Relaxed structures: P63cm GdInO3(10-10) on F-43m AlP(100)

2 cells of GdInO3(10-10) on 10 of AlP(100), with [1-210] along [02-1]; the film is strained by −0.7% and −3.4% in the plane and +2.3% along its normal. The learned potential PET-MAD placed the film on the substrate, for up to three pairs of terminations. DFT then relaxed up to 6 Å on each side of the interface, with the rest of the substrate held and the rest of the film rigid, and the same atoms of each slab alone.

The interface (70 Al, 48 Gd, 48 In, 144 O and 70 P atoms), relaxed in r2SCAN+rVV10:
380
Lattice="-3.8633 11.59 0 -11.59 -3.8633 0 0 0 56" pbc="T T F"
P -5.793 -0.013 7.206
P -9.656 3.85 7.206
P -1.93 3.85 7.206
P -13.52 7.714 7.206
P -5.793 7.714 7.206
Al -12.085 0.002 8.902
Al -7.234 -0.001 8.898
Al -4.359 0.002 8.902
Al -11.097 3.862 8.898
Al -8.222 3.865 8.902
Al -3.37 3.862 8.898
Al -14.96 7.725 8.898
Al -12.085 7.729 8.902
Al -7.234 7.725 8.898
Al -4.359 7.729 8.902
P -11.588 -1.932 10.17
P -7.73 -1.929 10.173
P -11.594 1.934 10.173
P -7.725 1.931 10.17
P -3.867 1.934 10.173
P -11.588 5.794 10.17
P -7.73 5.797 10.173
P -3.861 5.794 10.17
P -7.725 9.658 10.17
P -3.867 9.661 10.173
Al -9.657 1.899 11.548
Al -1.93 1.899 11.548
Al -13.52 5.763 11.548
Al -5.794 5.763 11.548
Al -9.657 9.626 11.548
Al -9.658 -1.901 11.553
Al -13.521 1.963 11.553
Al -5.795 1.963 11.553
Al -9.658 5.826 11.553
Al -5.795 9.689 11.553
P -9.659 0 12.928
P -5.794 -0.003 12.889
P -1.932 0 12.928
P -13.522 3.864 12.928
P -9.658 3.861 12.889
P -5.795 3.864 12.928
P -1.931 3.861 12.889
P -13.521 7.724 12.889
P -9.659 7.727 12.928
P -5.794 7.724 12.889
Al -11.59 0 14.27
Al -7.727 0 14.27
Al -3.863 0 14.27
Al 0 0 14.27
Al -11.59 3.863 14.27
Al -7.727 3.863 14.27
Al -3.863 3.863 14.27
Al -11.59 7.727 14.27
Al -7.727 7.727 14.27
Al -3.863 7.727 14.27
P -11.59 -1.932 15.636
P -7.727 -1.932 15.636
P -11.59 1.932 15.636
P -7.727 1.932 15.636
P -3.863 1.932 15.636
P -11.59 5.795 15.636
P -7.727 5.795 15.636
P -3.863 5.795 15.636
P -7.727 9.658 15.636
P -3.863 9.658 15.636
Al -9.658 -1.932 17.002
Al -5.795 -1.932 17.002
Al -9.658 1.932 17.002
Al -5.795 1.932 17.002
Al -1.932 1.932 17.002
Al -13.522 5.795 17.002
Al -9.658 5.795 17.002
Al -5.795 5.795 17.002
Al -1.932 5.795 17.002
Al -5.795 9.658 17.002
P -9.658 0 18.368
P -5.795 0 18.368
P -1.932 0 18.368
P -13.522 3.863 18.368
P -9.658 3.863 18.368
P -5.795 3.863 18.368
P -1.932 3.863 18.368
P -13.522 7.727 18.368
P -9.658 7.727 18.368
P -5.795 7.727 18.368
Al -11.59 0 19.734
Al -7.727 0 19.734
Al -3.863 0 19.734
Al 0 0 19.734
Al -11.59 3.863 19.734
Al -7.727 3.863 19.734
Al -3.863 3.863 19.734
Al -11.59 7.727 19.734
Al -7.727 7.727 19.734
Al -3.863 7.727 19.734
P -11.592 -1.933 21.118
P -7.736 -1.936 21.079
P -11.608 1.926 21.088
P -7.721 1.929 21.091
P -3.848 1.941 21.09
P -11.547 5.79 21.108
P -7.699 5.797 21.12
P -3.902 9.65 21.103
P -7.689 9.661 21.083
P -3.927 5.802 21.151
Al -9.668 1.865 22.426
Al -5.778 2.051 22.434
Al -13.527 5.761 22.384
Al -1.953 5.793 22.449
Al -9.642 9.637 22.375
Al -9.648 -1.927 22.475
Al -1.935 1.935 22.494
Al -9.606 5.772 22.506
Al -5.812 9.597 22.521
Al -5.844 5.836 22.623
P -5.796 0.031 23.653
P -9.61 3.754 23.786
P -13.557 3.874 23.811
P -1.986 3.88 23.839
P -13.476 7.67 23.752
P -9.581 7.785 23.827
P -9.681 -0.02 23.882
P -1.927 -0.023 23.857
P -5.872 3.857 23.984
P -5.971 7.796 24.044
Al -11.51 -3.351 24.94
Al -11.521 7.196 24.935
Al -11.685 -0.648 25.017
Al -3.932 -0.221 24.995
Al -7.647 0.279 25.041
Al -11.556 4.196 24.969
Al -3.872 4.463 25.075
Al -3.912 7.355 25.063
Al -7.858 3.579 25.397
Al -7.988 7.922 25.618
P -10.824 5.702 26.421
P -4.852 -1.459 26.712
P -11.21 -2.074 26.778
P -8.092 1.631 26.802
P -3.91 5.937 26.82
O -7.541 7.041 27.04
In -7.636 4.894 27.754
O -6.924 1.908 27.879
O -4.028 -1.292 28.112
In -1.388 0.352 28.119
O -2.82 1.771 28.289
In -13.362 2.624 28.284
O -11.26 2.883 28.317
In -7.561 -1.977 28.38
O -13.823 4.662 28.4
O -4.964 9.951 28.411
O -9.334 -3.079 28.488
O -8.491 -0.208 28.527
O -12.818 0.614 28.501
Gd -10.583 0.688 28.476
Gd -4.798 2.571 28.523
O -10.486 7.837 28.48
Gd -6.513 8.44 28.475
Gd -12.505 6.405 28.559
O -5.862 4.562 28.748
O -8.552 4.839 29.807
O -5.216 1.057 30.047
In -10.391 3.657 30.026
O -5.415 7.447 30.032
O -10.972 -0.8 30.098
Gd -1.689 3.058 30.134
O -11.227 5.57 30.127
In -10.41 -2.828 30.22
In -4.642 -0.953 30.186
O -0.915 0.751 30.173
Gd -7.503 0.987 30.198
In -4.669 5.479 30.164
O -2.815 6.477 30.218
Gd -3.571 8.841 30.193
O -6.683 -1.32 30.271
O -9.651 1.717 30.328
Gd -9.493 7.022 30.264
O -7.836 8.668 30.303
O -3.915 3.532 30.371
O -13.779 6.739 30.512
O -6.866 2.623 31.798
O -12.64 0.642 31.89
In -7.564 4.542 31.881
O -10.821 7.71 31.925
O -5.041 9.643 31.891
O -3.839 -0.329 32.027
In -1.725 0.036 32.014
In -13.302 2.588 32.017
O -11.397 3.571 32
O -9.625 -2.208 32.083
In -7.558 -1.903 32.09
Gd -10.404 0.201 32.078
Gd -4.576 2.103 32.081
O -5.672 5.524 32.055
Gd -12.319 5.916 32.115
Gd -6.478 7.87 32.092
O -8.084 0.117 32.215
O -2.312 2.018 32.238
O -14.107 4.507 32.232
O -8.315 6.45 32.201
In -10.429 -2.85 33.916
O -6.509 -1.948 33.917
O -11.22 -0.916 33.915
In -4.634 -0.918 33.916
O -0.714 -0.016 33.917
O -5.425 1.016 33.915
O -9.984 1.558 33.915
Gd -7.621 1.573 33.915
O -4.189 3.489 33.915
Gd -1.825 3.505 33.915
In -10.429 3.592 33.914
O -8.329 3.879 33.914
In -4.634 5.523 33.914
O -10.943 5.621 33.916
O -2.534 5.811 33.914
O -13.477 6.831 33.916
Gd -9.559 7.37 33.916
O -5.148 7.553 33.916
O -7.682 8.763 33.916
Gd -3.764 9.301 33.916
O -8.078 0.131 35.623
O -2.283 2.063 35.623
O -14.079 4.566 35.619
O -8.284 6.497 35.619
O -9.622 -2.226 35.785
In -7.528 -1.887 35.785
O -3.827 -0.295 35.785
In -1.733 0.045 35.785
Gd -10.379 0.175 35.782
Gd -4.584 2.106 35.782
In -13.32 2.619 35.779
O -11.442 3.605 35.784
In -7.525 4.551 35.779
O -5.647 5.537 35.784
Gd -12.297 5.973 35.783
Gd -6.502 7.904 35.783
O -12.625 0.673 35.949
O -6.83 2.605 35.949
O -10.832 7.709 35.952
O -5.037 9.641 35.952
O -9.728 1.638 37.482
O -3.933 3.569 37.482
O -13.728 6.744 37.481
O -7.933 8.676 37.481
In -10.425 -2.853 37.648
O -6.724 -1.261 37.648
In -4.63 -0.921 37.648
O -0.929 0.671 37.648
Gd -7.481 1.14 37.649
Gd -1.686 3.072 37.649
O -8.545 4.572 37.646
O -2.75 6.504 37.646
Gd -9.399 6.939 37.65
Gd -3.604 8.87 37.65
In -10.422 3.584 37.65
In -4.627 5.516 37.65
O -10.977 -0.835 37.809
O -5.182 1.097 37.809
O -11.181 5.531 37.813
O -5.386 7.463 37.813
O -9.406 -2.914 39.518
In -7.531 -1.884 39.517
O -3.611 -0.982 39.518
O -8.323 0.05 39.516
In -1.736 0.048 39.517
O -12.881 0.592 39.516
Gd -10.518 0.607 39.516
O -2.527 1.982 39.516
O -7.086 2.523 39.516
Gd -4.723 2.539 39.516
In -13.327 2.626 39.515
O -11.227 2.913 39.515
In -7.532 4.558 39.515
O -13.841 4.655 39.516
O -5.432 4.845 39.515
Gd -12.456 6.404 39.516
O -8.046 6.587 39.516
O -10.579 7.797 39.517
Gd -6.661 8.335 39.516
O -4.784 9.729 39.517
O -10.976 -0.835 41.224
O -5.181 1.097 41.224
O -11.182 5.532 41.219
O -5.387 7.463 41.219
In -10.425 -2.853 41.386
O -6.725 -1.26 41.386
In -4.63 -0.921 41.386
O -0.93 0.671 41.386
Gd -7.481 1.14 41.383
Gd -1.686 3.072 41.383
In -10.422 3.585 41.38
O -8.545 4.571 41.385
In -4.627 5.516 41.38
O -2.75 6.503 41.385
Gd -9.399 6.939 41.384
Gd -3.604 8.87 41.384
O -9.728 1.639 41.55
O -3.933 3.57 41.55
O -13.73 6.744 41.553
O -7.935 8.675 41.553
O -12.625 0.672 43.082
O -6.83 2.603 43.082
O -10.83 7.71 43.082
O -5.035 9.641 43.082
O -9.622 -2.227 43.249
In -7.528 -1.887 43.249
O -3.827 -0.295 43.249
In -1.733 0.045 43.249
O -11.443 3.606 43.247
O -5.648 5.538 43.247
Gd -10.379 0.174 43.25
Gd -4.584 2.106 43.25
In -13.319 2.618 43.251
In -7.525 4.55 43.251
Gd -12.297 5.973 43.25
Gd -6.502 7.905 43.25
O -8.079 0.131 43.409
O -2.284 2.063 43.409
O -14.078 4.565 43.414
O -8.283 6.497 43.414
In -10.458 -2.861 45.075
O -6.521 -1.966 45.121
O -11.236 -0.911 45.097
In -4.663 -0.929 45.075
O -0.726 -0.035 45.121
O -5.441 1.021 45.097
O -9.961 1.564 45.077
Gd -7.616 1.588 45.056
O -4.166 3.496 45.077
Gd -1.821 3.519 45.056
In -10.4 3.598 45.075
O -8.294 3.885 45.123
In -4.605 5.529 45.075
O -10.953 5.621 45.097
O -2.499 5.817 45.123
O -13.461 6.835 45.078
Gd -9.555 7.379 45.053
O -5.158 7.552 45.097
O -7.666 8.767 45.078
Gd -3.76 9.31 45.053
O -8.114 0.112 46.713
O -2.319 2.044 46.713
O -14.066 4.568 46.711
O -8.271 6.5 46.711
O -9.64 -2.26 46.909
O -3.845 -0.328 46.909
O -11.422 3.588 46.907
O -5.627 5.52 46.907
In -7.579 -1.945 46.985
In -1.784 -0.013 46.985
Gd -10.372 0.167 46.97
Gd -4.577 2.099 46.97
In -13.256 2.602 46.987
In -7.461 4.534 46.987
Gd -12.291 5.966 46.968
Gd -6.496 7.898 46.968
O -12.588 0.624 47.102
O -6.792 2.556 47.102
O -10.793 7.661 47.101
O -4.998 9.592 47.101
Gd -7.446 1.03 48.568
O -9.56 1.745 48.613
Gd -1.651 2.962 48.568
O -3.765 3.677 48.613
O -13.888 6.741 48.615
Gd -9.352 6.831 48.567
O -8.093 8.673 48.615
Gd -3.557 8.763 48.567
In -10.645 -2.94 48.687
In -4.85 -1.008 48.687
In -10.206 3.646 48.682
In -4.411 5.578 48.682
O -6.946 -1.216 48.818
O -1.151 0.716 48.818
O -8.402 4.737 48.822
O -2.607 6.669 48.822
O -11.026 -0.949 48.89
O -5.231 0.983 48.89
O -11.097 5.466 48.889
O -5.302 7.398 48.889

The strained slab of P63cm GdInO3(10-10) alone (48 Gd, 48 In and 144 O atoms), relaxed in r2SCAN+rVV10:
240
Lattice="-3.8633 11.59 0 -11.59 -3.8633 0 0 0 33.6" pbc="T T F"
O -8.424 -0.065 6.441
O -2.629 1.866 6.441
O -13.748 4.6 6.442
O -7.953 6.531 6.442
O -9.561 -3.04 6.508
O -3.766 -1.108 6.508
O -11.053 2.905 6.509
O -5.258 4.837 6.509
In -7.762 -1.957 6.624
In -1.967 -0.025 6.624
O -12.812 0.692 6.636
O -7.017 2.624 6.636
In -13.142 2.69 6.623
In -7.347 4.621 6.623
O -10.689 7.838 6.639
O -4.894 9.77 6.639
Gd -10.503 0.686 6.701
Gd -4.708 2.617 6.701
Gd -12.532 6.446 6.704
Gd -6.737 8.378 6.704
O -10.98 -0.839 8.224
O -5.185 1.093 8.224
O -11.238 5.515 8.23
O -5.443 7.446 8.229
In -10.504 -2.894 8.35
In -4.709 -0.963 8.35
Gd -7.473 1.109 8.322
Gd -1.678 3.041 8.322
Gd -9.416 6.9 8.325
Gd -3.621 8.831 8.325
O -6.785 -1.249 8.404
O -0.99 0.683 8.404
In -10.386 3.586 8.352
O -8.551 4.6 8.405
In -4.59 5.517 8.351
O -2.756 6.532 8.405
O -9.699 1.61 8.575
O -3.904 3.542 8.575
O -13.73 6.704 8.578
O -7.935 8.636 8.578
O -12.627 0.651 10.07
O -6.832 2.583 10.071
O -10.816 7.695 10.072
O -5.021 9.627 10.072
O -9.665 -2.28 10.221
O -3.87 -0.349 10.221
O -11.423 3.578 10.226
O -5.628 5.51 10.226
In -7.562 -1.927 10.256
In -1.767 0.004 10.256
Gd -10.382 0.13 10.274
Gd -4.587 2.062 10.274
In -13.315 2.592 10.256
In -7.52 4.524 10.256
Gd -12.299 5.931 10.279
Gd -6.504 7.863 10.279
O -8.093 0.086 10.416
O -2.298 2.018 10.416
O -14.101 4.521 10.417
O -8.306 6.452 10.417
In -10.433 -2.881 12.115
O -6.513 -1.979 12.115
O -11.225 -0.947 12.114
In -4.638 -0.949 12.115
O -0.718 -0.047 12.115
O -5.43 0.985 12.114
O -9.988 1.527 12.114
Gd -7.625 1.542 12.114
O -4.193 3.458 12.114
Gd -1.83 3.474 12.114
In -10.434 3.561 12.113
O -8.334 3.848 12.113
In -4.639 5.492 12.113
O -10.948 5.59 12.114
O -2.539 5.78 12.113
O -13.481 6.8 12.115
Gd -9.563 7.339 12.114
O -5.153 7.522 12.114
O -7.686 8.732 12.115
Gd -3.768 9.27 12.114
O -8.083 0.1 13.822
O -2.288 2.032 13.822
O -14.084 4.535 13.817
O -8.289 6.466 13.817
O -9.627 -2.257 13.983
In -7.532 -1.918 13.984
O -3.832 -0.326 13.983
In -1.737 0.014 13.984
Gd -10.383 0.144 13.981
Gd -4.588 2.075 13.981
In -13.324 2.588 13.978
O -11.447 3.574 13.982
In -7.529 4.519 13.978
O -5.652 5.506 13.982
Gd -12.301 5.942 13.982
Gd -6.506 7.873 13.982
O -12.63 0.642 14.148
O -6.835 2.574 14.148
O -10.837 7.678 14.151
O -5.042 9.61 14.151
O -9.732 1.607 15.68
O -3.937 3.538 15.68
O -13.732 6.713 15.68
O -7.937 8.645 15.68
In -10.43 -2.884 15.847
O -6.729 -1.292 15.847
In -4.635 -0.952 15.847
O -0.934 0.64 15.847
Gd -7.486 1.109 15.848
Gd -1.691 3.041 15.848
In -10.427 3.553 15.849
O -8.55 4.541 15.845
In -4.632 5.485 15.849
O -2.755 6.473 15.845
Gd -9.404 6.908 15.848
Gd -3.609 8.839 15.848
O -10.982 -0.866 16.007
O -5.187 1.066 16.007
O -11.185 5.5 16.012
O -5.39 7.432 16.012
O -9.411 -2.945 17.716
In -7.536 -1.915 17.715
O -3.616 -1.013 17.716
O -8.327 0.019 17.714
In -1.741 0.017 17.715
O -12.886 0.561 17.715
Gd -10.523 0.576 17.714
O -2.532 1.951 17.714
O -7.091 2.492 17.715
Gd -4.728 2.508 17.714
In -13.332 2.595 17.713
O -11.231 2.882 17.714
In -7.537 4.527 17.713
O -13.845 4.624 17.715
O -5.436 4.814 17.714
Gd -12.461 6.373 17.715
O -8.05 6.556 17.715
O -10.584 7.766 17.715
Gd -6.666 8.305 17.715
O -4.789 9.698 17.715
O -10.981 -0.866 19.422
O -5.185 1.066 19.422
O -11.187 5.501 19.418
O -5.392 7.432 19.418
In -10.43 -2.884 19.585
O -6.73 -1.291 19.584
In -4.635 -0.952 19.585
O -0.934 0.64 19.584
Gd -7.486 1.11 19.582
Gd -1.691 3.041 19.582
In -10.427 3.554 19.578
O -8.55 4.54 19.583
In -4.632 5.485 19.578
O -2.755 6.472 19.583
Gd -9.404 6.908 19.582
Gd -3.609 8.839 19.582
O -9.732 1.608 19.748
O -3.937 3.539 19.748
O -13.734 6.713 19.752
O -7.939 8.644 19.752
O -12.63 0.641 21.281
O -6.835 2.573 21.281
O -10.835 7.679 21.281
O -5.04 9.61 21.281
O -9.627 -2.257 21.447
In -7.532 -1.918 21.448
O -3.831 -0.326 21.447
In -1.737 0.014 21.448
Gd -10.383 0.143 21.449
Gd -4.589 2.075 21.449
In -13.324 2.587 21.45
O -11.447 3.575 21.445
In -7.529 4.519 21.45
O -5.652 5.507 21.445
Gd -12.301 5.942 21.449
Gd -6.506 7.874 21.449
O -8.084 0.1 21.608
O -2.289 2.032 21.608
O -14.083 4.534 21.612
O -8.288 6.466 21.612
In -10.463 -2.892 23.274
O -6.526 -1.997 23.32
In -4.668 -0.96 23.274
O -11.24 -0.942 23.295
O -0.731 -0.066 23.32
O -5.445 0.99 23.295
O -9.966 1.533 23.276
Gd -7.621 1.557 23.255
O -4.171 3.465 23.276
Gd -1.826 3.488 23.255
In -10.405 3.567 23.274
O -8.299 3.854 23.321
In -4.61 5.498 23.274
O -10.958 5.59 23.295
O -2.503 5.786 23.321
O -13.466 6.804 23.277
Gd -9.56 7.348 23.252
O -5.163 7.522 23.295
O -7.671 8.736 23.277
Gd -3.765 9.279 23.252
O -8.119 0.081 24.912
O -2.324 2.013 24.912
O -14.071 4.537 24.91
O -8.276 6.469 24.91
O -9.645 -2.291 25.108
O -3.85 -0.359 25.108
O -11.426 3.557 25.106
O -5.631 5.489 25.106
In -7.584 -1.976 25.184
In -1.789 -0.044 25.184
Gd -10.376 0.136 25.168
Gd -4.581 2.068 25.168
In -13.26 2.571 25.185
In -7.465 4.503 25.185
Gd -12.296 5.935 25.166
Gd -6.501 7.867 25.166
O -12.592 0.593 25.301
O -6.797 2.525 25.301
O -10.797 7.63 25.3
O -5.002 9.562 25.3
Gd -7.45 0.999 26.767
O -9.565 1.714 26.811
Gd -1.655 2.931 26.767
O -3.77 3.646 26.811
O -13.893 6.71 26.814
Gd -9.357 6.8 26.766
O -8.098 8.642 26.814
Gd -3.562 8.732 26.766
In -10.65 -2.971 26.886
In -4.855 -1.039 26.886
In -10.21 3.615 26.88
In -4.415 5.547 26.88
O -6.951 -1.247 27.016
O -1.156 0.685 27.016
O -8.407 4.706 27.02
O -2.612 6.638 27.02
O -11.031 -0.98 27.089
O -5.236 0.952 27.089
O -11.102 5.435 27.088
O -5.307 7.367 27.088
